Relaxed point defects in ZnGeAsP (I212121)

Each is one defect in a periodic cell, named by the atoms that it adds and removes. Nearby atoms may have rearranged, and its site needn't be the most stable one. Unless it was free, the lattice is the bulk crystal's, which may come from another functional.

One P vacancy (As12Ge12P11Zn12, charge -3), loosely relaxed in r2SCAN:
47
Lattice="-2.7696 -8.3685 -5.4795 2.7696 -8.3685 5.4795 -11.0784 0 0" pbc="T T T"
Ge -11.076 -9.768 -4.156
Zn -8.318 -6.977 -4.201
Zn -2.784 -6.929 -4.195
Ge -5.616 -9.781 -4.067
As -12.416 -11.223 -2.757
As -12.433 -5.535 -2.8
As -9.654 -8.407 -2.725
As -4.148 -8.374 -2.73
As -6.933 -5.578 -2.731
As -7.083 -11.129 -2.552
Ge -11.108 -6.976 -1.385
Ge -5.57 -12.591 -1.316
Zn -2.733 -9.804 -1.323
Ge -5.551 -6.983 -1.3
Zn -8.323 -4.182 -1.262
Zn -2.766 -4.183 -1.345
Ge -10.859 -12.306 -1.05
Zn -8.722 -9.836 -0.86
P -6.93 -13.893 0.042
P -1.378 -13.892 -0.048
P -4.151 -11.228 -0.003
P -6.953 -8.365 -0.009
P -1.354 -8.367 0.002
P -9.69 -5.672 -0.004
P -4.149 -5.589 -0.002
P -6.873 -2.744 -0.033
P -1.431 -2.744 0.027
P -9.691 -0.029 -0.002
P -4.153 -0.047 -0.003
Zn 0.412 -9.832 0.858
Ge -8.521 -12.302 1.045
Ge -2.734 -12.59 1.313
Zn -5.572 -9.803 1.312
Ge -2.75 -6.984 1.298
Zn -5.535 -4.184 1.337
Zn 0.022 -4.182 1.255
Ge -8.275 -6.976 1.381
As -1.22 -11.126 2.547
As -4.157 -8.377 2.723
As 1.349 -8.408 2.721
As -1.37 -5.574 2.726
As -6.963 -11.22 2.751
As -6.947 -5.534 2.793
Ge -2.689 -9.781 4.061
Ge -8.304 -9.768 4.151
Zn 0.013 -6.977 4.195
Zn -5.521 -6.931 4.188

One P vacancy (As12Ge12P11Zn12, charge +1), loosely relaxed in r2SCAN:
47
Lattice="-2.7696 -8.3685 -5.4795 2.7696 -8.3685 5.4795 -11.0784 0 0" pbc="T T T"
Zn -8.328 -6.97 -4.196
Zn -2.794 -7.033 -4.207
Ge -11.095 -9.813 -4.145
Ge -5.565 -9.765 -4.138
As -1.433 -5.592 -2.807
As -12.365 -11.234 -2.651
As -6.972 -11.19 -2.717
As -9.72 -8.378 -2.747
As -4.147 -8.401 -2.736
As -6.925 -5.598 -2.749
Zn -8.069 -9.479 -1.444
Ge -11.07 -6.917 -1.374
Ge -5.544 -12.581 -1.317
Zn -2.767 -9.821 -1.336
Ge -5.499 -6.956 -1.334
Zn -8.306 -4.194 -1.319
Zn -2.713 -4.207 -1.284
Ge -10.879 -12.518 -1.123
P -1.442 -8.266 -0.086
P -6.954 -13.916 -0.012
P -1.351 -13.915 0.006
P -4.15 -11.214 -0.004
P -9.692 -5.601 -0.003
P -4.152 -5.583 -0.002
P -6.933 -2.756 -0.035
P -1.37 -2.756 0.029
P -9.691 -0.084 -0.002
P -4.149 -0.026 -0.004
P -6.862 -8.267 0.079
Ge -8.503 -12.52 1.119
Ge -2.761 -12.582 1.313
Zn -5.536 -9.822 1.326
Ge -2.804 -6.958 1.329
Zn -5.59 -4.206 1.28
Zn 0 -4.194 1.315
Zn -0.239 -9.477 1.441
Ge -8.311 -6.916 1.366
As -7.016 -11.233 2.645
As -1.332 -11.189 2.714
As -9.66 -8.379 2.739
As -4.159 -8.404 2.729
As -1.382 -5.597 2.744
As -6.872 -5.591 2.802
Ge -8.286 -9.812 4.139
Ge -2.738 -9.763 4.134
Zn -5.51 -7.034 4.201
Zn 0.028 -6.969 4.186

One P vacancy (As12Ge12P11Zn12, charge -1), relaxed in r2SCAN:
47
Lattice="-2.7696 -8.3685 -5.4795 2.7696 -8.3685 5.4795 -11.0784 0 0" pbc="T T T"
Ge -11.134 -9.809 -4.151
Zn -8.327 -7.005 -4.183
Zn -2.773 -6.912 -4.212
Ge -5.55 -9.782 -4.132
As -12.397 -5.5 -2.855
As -1.429 -11.237 -2.791
As -4.126 -8.375 -2.759
As -6.948 -11.227 -2.698
As -9.718 -8.433 -2.715
As -6.953 -5.605 -2.72
Ge -11.09 -6.934 -1.391
Ge -5.536 -12.639 -1.297
Zn -2.777 -9.827 -1.349
Zn -8.153 -9.64 -1.341
Ge -5.519 -6.991 -1.342
Zn -2.724 -4.242 -1.334
Zn -8.276 -4.189 -1.23
Ge -10.974 -12.242 -1.116
P -1.369 -13.891 -0.081
P -1.424 -8.314 -0.081
P -4.154 -11.245 -0.002
P -9.693 -5.646 -0.002
P -4.151 -5.628 -0.004
P -6.886 -2.747 0.024
P -1.417 -2.747 -0.033
P -4.151 -0.066 -0.004
P -9.692 -0.024 -0.002
P -6.935 -13.892 0.077
P -6.879 -8.315 0.075
Ge -8.408 -12.242 1.11
Zn -0.031 -4.188 1.228
Ge -2.772 -12.639 1.292
Zn -5.525 -9.824 1.348
Zn -0.153 -9.639 1.339
Ge -2.782 -6.99 1.336
Zn -5.578 -4.242 1.324
Ge -8.292 -6.933 1.383
As -1.358 -11.227 2.692
As -9.663 -8.433 2.708
As -1.352 -5.605 2.717
As -6.874 -11.238 2.785
As -4.175 -8.371 2.755
As -6.984 -5.498 2.847
Ge -8.246 -9.808 4.143
Ge -2.752 -9.781 4.127
Zn 0.026 -7.004 4.176
Zn -5.534 -6.911 4.208

One P vacancy (As12Ge12P11Zn12, charge -2, atomic moments summing to 0.6 μB), loosely relaxed in r2SCAN:
47
Lattice="-2.7696 -8.3685 -5.4795 2.7696 -8.3685 5.4795 -11.0784 0 0" pbc="T T T"
Ge -11.08 -9.768 -4.16
Zn -8.324 -6.995 -4.171
Zn -2.779 -6.917 -4.201
Ge -5.605 -9.771 -4.076
As -12.476 -11.201 -2.802
As -12.43 -5.497 -2.828
As -9.655 -8.452 -2.674
As -4.149 -8.363 -2.736
As -6.929 -5.59 -2.73
As -7.05 -11.147 -2.569
Ge -11.087 -6.947 -1.4
Ge -5.558 -12.602 -1.303
Zn -2.751 -9.791 -1.334
Ge -5.558 -7 -1.307
Zn -2.775 -4.191 -1.342
Zn -8.283 -4.187 -1.249
Ge -10.966 -12.251 -1.117
Zn -8.617 -9.915 -0.875
P -1.373 -13.89 -0.067
P -4.152 -11.224 -0.004
P -6.959 -8.353 0.04
P -1.346 -8.353 -0.045
P -9.69 -5.642 -0.003
P -4.152 -5.62 -0.004
P -6.861 -2.74 -0.02
P -1.444 -2.74 0.015
P -9.692 -0.018 -0.001
P -4.151 -0.041 -0.003
P -6.933 -13.893 0.062
Zn 0.312 -9.916 0.869
Ge -8.415 -12.25 1.111
Zn -0.02 -4.188 1.241
Ge -2.748 -12.6 1.299
Zn -5.549 -9.789 1.326
Ge -2.745 -6.999 1.303
Zn -5.528 -4.191 1.335
Ge -8.296 -6.948 1.395
As -1.255 -11.146 2.564
As -9.727 -8.455 2.669
As -4.155 -8.362 2.732
As -1.374 -5.587 2.725
As -6.903 -11.198 2.794
As -6.952 -5.497 2.82
Ge -2.698 -9.77 4.072
Ge -8.301 -9.769 4.154
Zn 0.021 -6.994 4.164
Zn -5.529 -6.918 4.198

One As vacancy (As11Ge12P12Zn12, charge -3), loosely relaxed in r2SCAN:
47
Lattice="-2.7696 -8.3685 -5.4795 2.7696 -8.3685 5.4795 -11.0784 0 0" pbc="T T T"
Zn -2.729 -6.948 -4.201
Ge -5.564 -9.804 -4.136
Ge -10.76 -9.434 -4.11
Zn -8.478 -7.633 -3.805
As -12.339 -11.002 -2.797
As -7.032 -5.713 -2.831
As -4.16 -8.353 -2.745
As -12.335 -5.681 -2.706
As -7.052 -11.055 -2.633
Zn -8.47 -9.09 -1.702
Ge -10.78 -7.296 -1.398
Ge -5.611 -12.616 -1.282
Ge -11.084 -12.469 -1.348
Zn -2.76 -9.767 -1.299
Ge -5.554 -6.934 -1.317
Zn -2.696 -4.261 -1.304
Zn -8.317 -4.248 -1.313
P -9.648 -11.083 -0.133
P -6.956 -2.747 -0.063
P -1.369 -13.892 -0.022
P -4.179 -11.225 -0.02
P -6.947 -8.277 0.016
P -1.439 -8.287 -0.003
P -9.716 -5.63 0.017
P -4.156 -5.583 0.018
P -1.375 -2.765 -0.002
P -9.722 -0.08 -0.006
P -4.174 -0.094 -0.021
P -6.9 -14.036 0.162
Zn -0.047 -9.77 1.206
Ge -2.806 -12.604 1.328
Ge -8.337 -12.547 1.291
Zn -5.562 -9.755 1.268
Zn -5.549 -4.102 1.273
Zn 0.093 -4.102 1.31
Ge -2.778 -6.972 1.354
Ge -8.31 -6.918 1.369
As -6.935 -11.169 2.728
As -1.332 -11.225 2.698
As 1.334 -8.373 2.714
As -1.362 -5.536 2.744
As -4.182 -8.365 2.77
As -6.892 -5.535 2.764
Ge -2.749 -9.834 4.102
Ge -8.325 -9.746 4.13
Zn -0.025 -6.971 4.199
Zn -5.577 -6.967 4.262

One As vacancy (As11Ge12P12Zn12, charge +1), loosely relaxed in r2SCAN:
47
Lattice="-2.7696 -8.3685 -5.4795 2.7696 -8.3685 5.4795 -11.0784 0 0" pbc="T T T"
P -12.419 -8.395 -5.456
Zn -8.243 -6.904 -4.285
Zn -2.756 -6.94 -4.259
Ge -5.534 -9.759 -4.136
Ge -10.86 -9.492 -3.968
As -6.947 -11.196 -2.779
As -12.382 -11.091 -2.815
As -4.118 -8.363 -2.768
As -6.988 -5.581 -2.686
As -1.387 -5.61 -2.736
Ge -11.106 -12.544 -1.374
Ge -11.039 -7.055 -1.407
Ge -5.532 -6.984 -1.351
Ge -5.551 -12.586 -1.332
Zn -2.771 -9.81 -1.32
Zn -2.784 -4.188 -1.271
Zn -8.343 -4.135 -1.203
Zn -8.152 -9.917 -1.134
P -1.385 -8.361 -0.052
P -6.986 -13.933 0.01
P -1.411 -13.896 -0.02
P -9.739 -11.202 -0.004
P -4.174 -11.214 -0.021
P -6.945 -8.304 -0.013
P -9.718 -5.654 -0.021
P -4.15 -5.636 -0.015
P -6.927 -2.688 0.036
P -1.398 -2.745 -0.021
P -4.184 -0.066 0.013
Zn -5.578 -4.182 1.23
Ge -2.804 -12.565 1.32
Zn -5.543 -9.762 1.261
Zn -0.036 -9.757 1.283
Ge -8.347 -6.971 1.345
Ge -2.748 -6.974 1.309
Zn -0.005 -4.123 1.276
Ge -8.322 -12.532 1.359
As -1.382 -11.193 2.727
As -4.157 -8.37 2.714
As -6.92 -5.581 2.716
As -1.357 -5.578 2.72
As -6.901 -11.141 2.751
As 1.36 -8.39 2.757
Ge -2.786 -9.786 4.136
Ge -8.285 -9.746 4.176
Zn -5.576 -6.984 4.16
Zn -0.019 -6.975 4.198

One As vacancy (As11Ge12P12Zn12, charge -1), loosely relaxed in r2SCAN:
47
Lattice="-2.7696 -8.3685 -5.4795 2.7696 -8.3685 5.4795 -11.0784 0 0" pbc="T T T"
Zn -8.337 -7.03 -4.28
Ge -5.542 -9.767 -4.15
Zn -2.725 -6.924 -4.201
Ge -10.711 -9.453 -4.09
As -7.013 -11.138 -2.773
As -12.324 -10.981 -2.796
As -4.142 -8.359 -2.75
As -12.345 -5.7 -2.669
As -7.032 -5.647 -2.746
Ge -11.128 -12.51 -1.367
Ge -10.74 -7.244 -1.403
Ge -5.593 -12.553 -1.33
Zn -2.723 -9.758 -1.291
Ge -5.553 -6.981 -1.347
Zn -2.718 -4.262 -1.308
Zn -8.366 -4.201 -1.254
Zn -8.256 -9.794 -1.158
P -6.963 -2.749 -0.063
P -6.986 -13.925 0.015
P -1.41 -13.914 -0.018
P -9.736 -11.203 0.01
P -4.181 -11.19 -0.029
P -6.963 -8.274 0.021
P -1.371 -8.299 -0.014
P -4.164 -5.624 -0.012
P -1.401 -2.752 -0.014
P -9.688 -0.059 0.036
P -4.2 -0.099 -0.022
P -9.747 -5.598 0.052
Zn -5.593 -4.178 1.202
Ge -2.839 -12.594 1.301
Zn -0.073 -9.765 1.271
Zn -5.546 -9.738 1.288
Ge -2.748 -6.967 1.315
Zn 0.071 -4.054 1.326
Ge -8.344 -12.566 1.382
Ge -8.356 -6.909 1.365
As -1.38 -11.253 2.706
As -6.923 -11.141 2.739
As 1.345 -8.387 2.733
As -4.155 -8.348 2.744
As -6.918 -5.551 2.748
As -1.378 -5.512 2.724
Ge -2.785 -9.847 4.092
Ge -8.307 -9.738 4.166
Zn -5.613 -6.992 4.204
Zn -0.047 -6.967 4.174

One Zn vacancy (As12Ge12P12Zn11, charge -2), loosely relaxed in r2SCAN:
47
Lattice="-2.7696 -8.3685 -5.4795 2.7696 -8.3685 5.4795 -11.0784 0 0" pbc="T T T"
P -12.551 -8.403 -5.362
Ge -11.082 -9.761 -4.178
Zn -8.306 -6.972 -4.179
Ge -5.476 -9.749 -4.127
As -4.018 -8.197 -2.928
As -1.539 -5.778 -2.931
As -6.919 -11.156 -2.755
As -1.4 -11.141 -2.749
As -9.696 -8.372 -2.727
As -6.918 -5.565 -2.744
Zn -2.826 -9.671 -1.374
Ge -5.492 -7.023 -1.384
Ge -11.135 -6.931 -1.374
Zn -2.704 -4.273 -1.372
Ge -5.548 -12.557 -1.327
Ge -11.132 -12.545 -1.306
Zn -8.304 -9.762 -1.286
Zn -8.31 -4.186 -1.293
P -6.939 -13.91 0.008
P -9.689 -11.197 -0.005
P -4.157 -11.167 -0.037
P -6.919 -8.316 -0.006
P -1.384 -8.331 0.002
P -9.703 -5.629 -0.005
P -4.14 -5.638 -0.011
P -6.906 -2.762 -0.001
P -1.392 -2.779 -0.038
P -4.135 -0.049 0.017
P -1.284 -13.909 0.13
Ge -2.76 -12.539 1.284
Zn -5.553 -9.775 1.277
Zn 0.01 -9.757 1.297
Ge -8.31 -6.974 1.342
Ge -2.773 -6.99 1.348
Zn -5.523 -4.208 1.279
Zn -0.007 -4.181 1.284
Ge -8.38 -12.607 1.366
As -6.935 -11.186 2.721
As -1.373 -11.168 2.743
As -4.194 -8.379 2.767
As 1.387 -8.371 2.774
As -6.925 -5.566 2.763
As -1.359 -5.595 2.771
Ge -8.257 -9.772 4.178
Ge -2.751 -9.767 4.153
Zn -5.616 -7.015 4.265
Zn 0.079 -6.925 4.292

One Ge vacancy (As12Ge11P12Zn12, charge -4), relaxed in r2SCAN:
47
Lattice="-2.7696 -8.3685 -5.4795 2.7696 -8.3685 5.4795 -11.0784 0 0" pbc="T T T"
Zn -8.294 -6.975 -4.321
Zn -2.771 -6.97 -4.16
Ge -11.077 -9.797 -4.13
Ge -5.553 -9.745 -4.136
As -9.619 -8.361 -2.809
As -6.978 -5.585 -2.804
As -6.915 -11.179 -2.722
As -1.443 -11.173 -2.739
As -4.158 -8.357 -2.695
As -1.386 -5.589 -2.689
Ge -11.082 -12.568 -1.351
Ge -5.389 -12.56 -1.375
Zn -8.294 -9.759 -1.297
Ge -11.086 -7.099 -1.312
Ge -5.52 -6.856 -1.301
Zn -8.317 -4.189 -1.29
Zn -2.669 -9.666 -1.179
Zn -2.894 -4.261 -1.181
P -6.918 -13.869 -0.065
P -1.396 -13.902 0.006
P -9.68 -11.23 -0.003
P -4.148 -11.128 0.049
P -6.912 -8.303 -0.013
P -9.707 -5.647 -0.018
P -6.924 -2.792 0.036
P -1.398 -2.761 0.021
P -9.7 -0.055 0.014
P -1.408 -8.183 0.105
P -4.101 -5.782 0.134
Zn -0.048 -9.726 1.184
Zn -5.462 -4.238 1.214
Ge -8.292 -12.588 1.342
Ge -2.769 -12.513 1.347
Ge -8.311 -6.976 1.333
Zn -5.454 -9.611 1.415
Zn -0.088 -4.299 1.379
As -3.925 -8.195 2.612
As -1.617 -5.721 2.592
As -6.903 -11.127 2.731
As 1.331 -8.356 2.738
As -1.354 -11.144 2.759
As -6.881 -5.601 2.753
Ge -2.897 -9.748 4.078
Zn -5.453 -7.095 4.118
Zn -0.103 -6.847 4.101
Ge -8.339 -9.764 4.152
P -1.381 -8.459 5.403

One Ge vacancy (As12Ge11P12Zn12, charge -3, atomic moments summing to 0.6 μB), relaxed in r2SCAN:
47
Lattice="-2.7696 -8.3685 -5.4795 2.7696 -8.3685 5.4795 -11.0784 0 0" pbc="T T T"
Zn -8.295 -6.987 -4.285
Zn -2.765 -6.952 -4.159
Ge -11.094 -9.796 -4.149
Ge -5.526 -9.756 -4.117
As -1.466 -11.216 -2.768
As -9.644 -8.382 -2.802
As -6.98 -5.585 -2.791
As -6.918 -11.181 -2.727
As -4.143 -8.348 -2.693
As -1.382 -5.568 -2.679
Ge -11.087 -12.567 -1.351
Ge -5.433 -12.588 -1.367
Zn -8.292 -9.763 -1.297
Ge -11.101 -7.102 -1.316
Ge -5.514 -6.85 -1.306
Zn -8.317 -4.186 -1.28
Zn -2.653 -9.688 -1.216
Zn -2.903 -4.26 -1.179
P -6.921 -13.87 -0.019
P -1.399 -13.896 0.01
P -9.676 -11.228 -0.011
P -4.131 -11.15 0.014
P -6.905 -8.295 -0.021
P -9.716 -5.664 -0.02
P -6.925 -2.754 0.003
P -1.402 -2.779 0.02
P -4.118 -0.074 -0.035
P -9.703 -0.045 0.001
P -1.418 -8.208 0.096
P -4.111 -5.784 0.14
Zn -0.043 -9.739 1.166
Zn -5.469 -4.218 1.191
Zn -5.413 -9.6 1.331
Ge -8.305 -6.981 1.339
Zn -0.116 -4.35 1.333
Ge -8.285 -12.556 1.357
Ge -2.776 -12.516 1.353
As -1.663 -5.826 2.628
As -6.866 -11.097 2.735
As 1.33 -8.371 2.73
As -3.944 -8.126 2.666
As -6.887 -5.576 2.736
As -1.35 -11.138 2.751
Ge -8.333 -9.764 4.149
Ge -2.829 -9.71 4.097
Zn -0.076 -6.872 4.125
Zn -5.487 -7.016 4.162

One interstitial P atom (As12Ge12P13Zn12, charge +1), loosely relaxed in r2SCAN:
49
Lattice="-2.7696 -8.3685 -5.4795 2.7696 -8.3685 5.4795 -11.0784 0 0" pbc="T T T"
P -12.425 -8.369 -5.432
Zn -2.767 -6.97 -4.167
Zn -8.398 -6.915 -4.201
Ge -11.053 -9.759 -4.146
Ge -5.727 -9.582 -4.099
As -7.022 -11.139 -2.761
As -6.938 -5.61 -2.766
As -12.454 -11.147 -2.729
As -9.692 -8.369 -2.737
As -4.18 -8.35 -2.738
As -1.404 -5.575 -2.723
Zn -2.966 -4.266 -1.433
Ge -11.055 -12.562 -1.327
Ge -5.642 -12.474 -1.271
Zn -8.369 -9.783 -1.269
Zn -2.831 -9.77 -1.297
Ge -11.089 -6.996 -1.33
Ge -5.623 -7.049 -1.31
Zn -8.218 -4.179 -1.312
P -4.249 -16.628 -0.057
P -9.398 -5.874 -0.129
P -1.675 -2.48 -0.08
P -1.352 -13.897 0.012
P -6.992 -13.834 0.043
P -9.728 -11.186 0.026
P -4.158 -11.219 0.016
P -6.884 -8.501 0.013
P -1.409 -8.341 -0.002
P -4.253 -5.683 -0.043
P -6.909 -2.737 0.004
P -1.566 -4.457 0.69
Ge -2.777 -12.583 1.319
Zn -5.525 -9.85 1.336
Zn -0.01 -9.736 1.284
Ge -2.862 -7.037 1.312
Zn -10.424 -4.447 1.25
Zn -5.552 -4.214 1.255
Ge -8.362 -12.515 1.382
Ge -8.178 -7.138 1.361
As -1.435 -11.11 2.694
As -6.897 -5.595 2.736
As -6.934 -11.187 2.816
As -4.239 -8.38 2.766
As 1.388 -8.39 2.767
As -1.511 -5.549 2.806
Ge -2.799 -9.731 4.144
Ge -8.251 -9.716 4.212
Zn -5.537 -6.926 4.233
Zn 0.076 -6.93 4.195

One interstitial P atom (As12Ge12P13Zn12, charge +3), loosely relaxed in r2SCAN:
49
Lattice="-2.7696 -8.3685 -5.4795 2.7696 -8.3685 5.4795 -11.0784 0 0" pbc="T T T"
Ge -5.485 -9.745 -4.163
Zn -8.26 -6.984 -4.25
Zn -2.801 -6.942 -4.169
Ge -11.043 -9.806 -4.099
As -9.658 -8.327 -2.799
As -12.459 -5.567 -2.776
As -6.944 -5.56 -2.761
As -12.449 -11.186 -2.724
As -6.894 -11.08 -2.741
As -4.105 -8.374 -2.729
Ge -5.547 -6.997 -1.383
Ge -11.021 -6.933 -1.38
Ge -5.359 -12.336 -1.349
Zn -8.328 -9.721 -1.325
Zn -2.687 -9.711 -1.282
Zn -8.282 -4.189 -1.272
Zn -2.802 -4.188 -1.331
Ge -11.093 -12.498 -1.216
P -6.804 -13.765 -0.075
P -4.161 -5.633 -0.076
P -1.389 -13.884 0.034
P -9.671 -11.135 0.001
P -6.907 -8.351 -0.042
P -1.291 -8.285 -0.045
P -9.643 -5.615 0.009
P -1.446 -2.854 0.017
P -6.925 -2.721 -0.024
P -4.082 -0.019 -0.007
P -4.044 -11.064 0.079
P -9.91 -0.272 0.132
Ge -2.647 -6.879 1.207
Zn -5.418 -4.077 1.176
Ge -8.337 -12.524 1.305
Zn -5.596 -9.736 1.297
Zn 0.022 -9.712 1.282
Ge -8.318 -7.087 1.276
Zn 0.055 -4.18 1.256
Ge -2.749 -12.52 1.371
As -6.892 -11.193 2.737
As -1.365 -11.093 2.73
As -4.049 -8.318 2.701
As -6.95 -5.471 2.697
As -1.312 -5.529 2.744
As 1.38 -8.371 2.777
P -4.609 -5.89 3.307
Zn -6.124 -7.582 3.973
Ge -8.418 -9.927 4.133
Ge -2.711 -9.749 4.219
Zn 0.029 -6.93 4.2

One interstitial P atom (As12Ge12P13Zn12, charge -1), relaxed in r2SCAN:
49
Lattice="-2.7696 -8.3685 -5.4795 2.7696 -8.3685 5.4795 -11.0784 0 0" pbc="T T T"
Zn -2.758 -6.903 -4.266
Ge -5.407 -9.797 -4.202
Ge -11.133 -9.77 -4.068
Zn -8.159 -7.148 -4.12
As -12.425 -5.413 -2.907
As -6.799 -11.105 -2.766
As -1.606 -11.124 -2.816
As -4.105 -8.295 -2.759
As -9.692 -8.402 -2.67
As -6.984 -5.592 -2.671
Ge -5.464 -12.605 -1.358
Ge -11.118 -6.888 -1.411
Zn -2.777 -4.1 -1.372
Ge -11.515 -12.617 -1.34
Zn -2.825 -9.71 -1.27
Zn -8.075 -9.56 -1.261
Ge -5.473 -6.883 -1.326
Zn -8.281 -4.195 -1.155
P -8.744 -11.577 -0.458
P -1.487 -8.181 -0.059
P -1.333 -2.738 -0.123
P -6.652 -14.095 0.029
P -1.652 -14.098 -0.028
P -4.154 -11.212 -0.001
P -9.693 -5.647 0
P -4.152 -5.478 -0.001
P -4.152 -0.194 -0.003
P -9.692 -0.042 -0.001
P -6.818 -8.178 0.058
P -6.974 -2.739 0.122
P -10.638 -11.584 0.46
Zn -0.025 -4.193 1.155
Ge -7.869 -12.617 1.345
Zn -5.483 -9.71 1.27
Zn -0.229 -9.564 1.26
Ge -2.832 -6.885 1.323
Ge -2.841 -12.605 1.353
Ge -8.265 -6.884 1.412
Zn -5.527 -4.099 1.37
As -9.689 -8.402 2.666
As -1.322 -5.594 2.669
As -6.699 -11.124 2.819
As -1.507 -11.106 2.765
As -4.201 -8.295 2.757
As -6.956 -5.408 2.911
Ge -8.252 -9.77 4.067
Zn -0.14 -7.149 4.117
Ge -2.9 -9.798 4.2
Zn -5.544 -6.902 4.267

One interstitial P atom (As12Ge12P13Zn12, charge -3), relaxed in r2SCAN:
49
Lattice="-2.7696 -8.3685 -5.4795 2.7696 -8.3685 5.4795 -11.0784 0 0" pbc="T T T"
Ge -5.82 -9.653 -4.256
Ge -11.397 -9.741 -4.209
Zn -8.153 -7.055 -4.204
Zn -2.913 -6.861 -4.105
As -9.193 -9.08 -3.335
As -4.214 -8.412 -2.77
As -6.903 -5.602 -2.664
As -1.529 -11.104 -2.643
As -1.387 -5.665 -2.631
As -6.543 -11.321 -2.458
Ge -10.924 -7.3 -1.485
Ge -11.025 -12.417 -1.354
Zn -8.099 -9.928 -1.287
Ge -5.462 -6.992 -1.295
Zn -8.497 -4.419 -1.256
Zn -2.926 -9.768 -1.18
Zn -2.676 -4.18 -1.222
Ge -5.501 -12.82 -1.062
P -7.696 -2.443 -0.49
P -3.799 -16.273 -0.247
P -9.912 -16.621 0.027
P -1.321 -13.713 0.021
P -9.62 -11.151 -0.01
P -1.428 -8.365 -0.011
P -6.897 -8.308 0.003
P -9.875 -5.73 0.017
P -4.043 -5.668 0.043
P -1.437 -2.603 0.021
P -4.2 -11.27 0.136
P -6.983 -14.073 0.236
P -5.748 -2.282 0.484
Zn 0.034 -9.729 1.201
Zn -0.056 -4.072 1.231
Ge -8.283 -6.911 1.269
Ge -8.407 -12.6 1.399
Ge -2.74 -12.465 1.442
Zn -5.57 -9.779 1.367
Ge -2.725 -7.047 1.405
Zn -5.139 -4.283 1.559
As -9.643 -8.322 2.641
As -1.206 -11.118 2.747
As -6.88 -5.513 2.723
As -1.35 -5.511 2.693
As -6.978 -11.206 2.75
As -4.147 -8.417 2.859
Zn 0.328 -6.646 3.947
Ge -8.354 -9.726 4.141
Ge -2.305 -9.432 4.101
Zn -5.585 -6.975 4.258

One interstitial P atom (As12Ge12P13Zn12, charge +2, atomic moments summing to 0.6 μB), loosely relaxed in r2SCAN:
49
Lattice="-2.7696 -8.3685 -5.4795 2.7696 -8.3685 5.4795 -11.0784 0 0" pbc="T T T"
Zn -8.178 -7.025 -4.163
Zn -2.844 -6.953 -4.202
Ge -11.042 -9.791 -4.141
Ge -5.486 -9.781 -4.146
As -1.413 -11.132 -2.762
As -9.658 -8.345 -2.798
As -12.47 -5.584 -2.831
As -6.891 -11.122 -2.725
As -4.137 -8.361 -2.725
As -6.92 -5.545 -2.723
Ge -11.046 -6.933 -1.431
Ge -11.15 -12.508 -1.312
Ge -5.312 -12.318 -1.32
Zn -8.314 -9.741 -1.323
Zn -2.693 -9.676 -1.295
Ge -5.54 -6.977 -1.34
Zn -2.789 -4.218 -1.344
Zn -8.286 -4.148 -1.289
P -9.676 -11.198 -0.056
P -1.268 -8.294 -0.066
P -9.708 -5.585 -0.079
P -1.418 -13.866 0.009
P -6.627 -13.797 0.022
P -6.951 -8.307 -0.025
P -4.117 -5.648 -0.042
P -6.89 -2.762 0.013
P -1.445 -2.844 -0.014
P -4.071 -0.051 0.017
P -4.032 -11.001 0.103
P -9.903 -0.245 0.088
Zn 0.035 -9.763 1.241
Ge -8.425 -7.01 1.236
Ge -2.607 -6.913 1.231
Zn 0.041 -4.17 1.235
Ge -8.307 -12.559 1.265
Zn -5.608 -9.663 1.32
Zn -5.428 -4.193 1.279
Ge -2.756 -12.507 1.371
As -7.11 -5.487 2.597
As -6.907 -11.171 2.708
As -1.344 -11.117 2.726
As 1.338 -8.38 2.732
As -4.006 -8.307 2.774
As -1.275 -5.523 2.756
P -4.38 -6.08 3.508
Zn -6.31 -7.266 4.023
Ge -8.427 -9.893 4.102
Ge -2.689 -9.789 4.236
Zn 0.024 -6.964 4.208

One interstitial P atom (As12Ge12P13Zn12, charge -2, atomic moments summing to 0.5 μB), relaxed in r2SCAN:
49
Lattice="-2.7696 -8.3685 -5.4795 2.7696 -8.3685 5.4795 -11.0784 0 0" pbc="T T T"
Ge -11.474 -9.726 -4.182
Ge -5.585 -9.698 -4.179
Zn -8.182 -7.025 -4.225
Zn -2.898 -6.816 -4.117
As -9.314 -8.991 -3.306
As -4.128 -8.373 -2.714
As -1.351 -5.651 -2.655
As -6.909 -5.594 -2.674
As -6.663 -11.271 -2.56
As -1.555 -11.128 -2.628
Ge -10.923 -7.287 -1.487
Ge -11.027 -12.426 -1.363
Zn -8.154 -9.855 -1.307
Ge -5.475 -6.983 -1.294
Zn -8.505 -4.416 -1.275
Zn -2.664 -4.206 -1.226
Ge -5.464 -12.7 -1.148
Zn -2.87 -9.754 -1.134
P -7.798 -2.406 -0.496
P -3.79 -16.41 -0.125
P -9.925 -16.588 0.023
P -1.334 -13.706 0.023
P -9.62 -11.151 -0.035
P -1.393 -8.352 0.011
P -6.893 -8.314 0.004
P -9.84 -5.752 0.01
P -4.032 -5.689 0.04
P -1.364 -2.667 0.014
P -6.937 -13.993 0.138
P -4.189 -11.219 0.135
P -5.903 -2.291 0.468
Zn 0.052 -9.738 1.206
Ge -8.284 -6.934 1.287
Zn -0.02 -4.153 1.251
Ge -8.383 -12.588 1.358
Ge -2.748 -12.462 1.437
Zn -5.563 -9.764 1.373
Ge -2.727 -7.069 1.426
Zn -5.217 -4.295 1.453
As -6.972 -11.207 2.721
As -1.186 -11.142 2.739
As -9.659 -8.329 2.67
As -1.344 -5.55 2.722
As -6.88 -5.527 2.717
As -4.13 -8.447 2.892
Zn 0.283 -6.712 4.046
Ge -8.326 -9.726 4.132
Ge -2.295 -9.517 4.128
Zn -5.567 -6.972 4.252
